Relaxed structures: Al0.9375Ga0.0625As0.125P0.875/GaAs on GaAs(001)

Each layer is strained to the substrate's lattice, and an alloy is one quasirandom cell.

Bulk Al0.9375Ga0.0625As0.125P0.875, strained in its (001) plane (15 Al, 2 As, 1 Ga and 14 P atoms), relaxed in r2SCAN+rVV10:
32
Lattice="7.9917 0 0 0 7.9917 0 0 0 10.6344" pbc="T T T"
Al 4.038 7.987 0.631
Al 3.999 4.001 0.665
Al 7.99 4.039 0.699
Al 7.95 7.947 0.665
P 2.006 4.003 2.003
P 5.988 4.003 2.003
As 2.006 7.985 2.006
P 5.987 7.985 2.007
Al 5.994 2.001 3.327
Ga 5.987 5.991 3.337
Al 1.998 2.04 3.36
Al 2.003 5.952 3.369
P 4.003 2.005 4.664
P 7.984 2.005 4.665
P 4.002 5.987 4.669
P 7.984 5.987 4.67
Al 7.99 0.001 5.982
Al 4.003 4.002 5.982
Al 7.984 3.995 5.992
Al 3.997 7.986 5.971
P 2.005 4.004 7.298
P 5.987 4.003 7.299
P 2.005 7.984 7.297
P 5.986 7.984 7.298
Al 2.04 1.998 8.604
Al 5.952 2.003 8.594
Al 2.001 5.994 8.637
Al 5.99 5.987 8.627
P 4.004 2.005 9.962
As 7.984 2.005 9.959
P 4.003 5.986 9.957
P 7.985 5.986 9.953

A superlattice of the two layers (22 Al, 27 As, 26 Ga and 21 P atoms), relaxed in r2SCAN:
96
Lattice="7.9917 0 0 0 7.9917 0 0 0 32.9046" pbc="T T T"
Al 4.041 7.991 0.65
Al 7.946 7.99 0.647
Al 3.999 3.997 0.687
Al 7.988 3.997 0.685
As 1.996 0.002 2.004
P 5.995 0.003 2.01
P 1.996 3.994 2.007
P 5.995 3.994 2.007
Al 5.995 2.002 3.34
Ga 5.997 5.991 3.334
Al 1.996 2.039 3.37
Al 1.994 5.953 3.362
P 4.002 2.005 4.67
P 7.985 2.005 4.674
P 4.001 5.987 4.657
P 7.986 5.987 4.676
Al 7.991 0 5.987
Al 4.003 4.005 5.98
Al 7.984 3.996 5.996
Al 3.997 7.983 5.97
P 2.006 4.005 7.299
P 5.985 4.004 7.299
P 2.006 7.983 7.298
P 5.985 7.983 7.298
Al 2.041 1.998 8.603
Al 5.952 2.003 8.594
Al 2.002 5.994 8.637
Al 5.99 5.988 8.628
P 4.004 2.005 9.959
As 7.985 2.005 9.957
P 4.003 5.987 9.955
P 7.985 5.986 9.951
Al 4 4.001 11.295
Al 7.99 4.04 11.329
Al 7.95 7.946 11.298
Al 4.038 7.987 11.263
P 2.007 4.005 12.633
P 5.987 4.004 12.631
As 2.007 7.984 12.64
P 5.986 7.985 12.636
Al 1.999 2.042 13.985
Al 5.994 2.003 13.951
Al 2.009 5.951 13.999
Ga 5.984 5.99 13.966
P 4.005 2.007 15.28
P 7.983 2.007 15.277
P 4.005 5.985 15.303
P 7.984 5.985 15.285
Ga 3.999 0.004 16.602
Ga 7.99 0.001 16.594
Ga 4.008 3.992 16.619
Ga 7.98 3.995 16.612
As 1.997 0.001 18.012
As 5.996 0.002 18.016
As 1.996 3.995 18.016
As 5.996 3.994 18.037
Ga 1.997 1.997 19.428
Ga 5.995 1.994 19.437
Ga 1.998 5.994 19.426
Ga 5.994 5.998 19.433
As 0.002 1.996 20.848
As 3.994 1.996 20.845
As 0.002 5.995 20.845
As 3.994 5.995 20.844
Ga 0.001 -0.001 22.261
Ga 3.995 0 22.26
Ga 0 3.996 22.259
Ga 3.995 3.996 22.258
As 1.998 -0.001 23.674
As 5.993 0 23.674
As 1.998 3.996 23.673
As 5.993 3.996 23.673
Ga 1.998 1.997 25.086
Ga 5.993 1.998 25.088
Ga 1.998 5.994 25.087
Ga 5.993 5.994 25.089
As 0.001 1.996 26.501
As 3.994 1.996 26.501
As 0.002 5.995 26.501
As 3.994 5.995 26.502
Ga 0 0 27.919
Ga 3.995 0 27.919
Ga 0.004 3.996 27.913
Ga 3.991 3.995 27.912
As 1.998 0.001 29.336
As 5.993 0 29.332
As 1.998 3.995 29.334
As 5.993 3.996 29.313
Ga 5.995 2.008 30.735
Ga 1.998 5.994 30.749
Ga 5.992 5.983 30.734
Ga 1.997 1.998 30.754
As 4.006 2.008 32.163
As 7.981 2.007 32.162
As 4.004 5.984 32.162
As 7.983 5.984 32.159
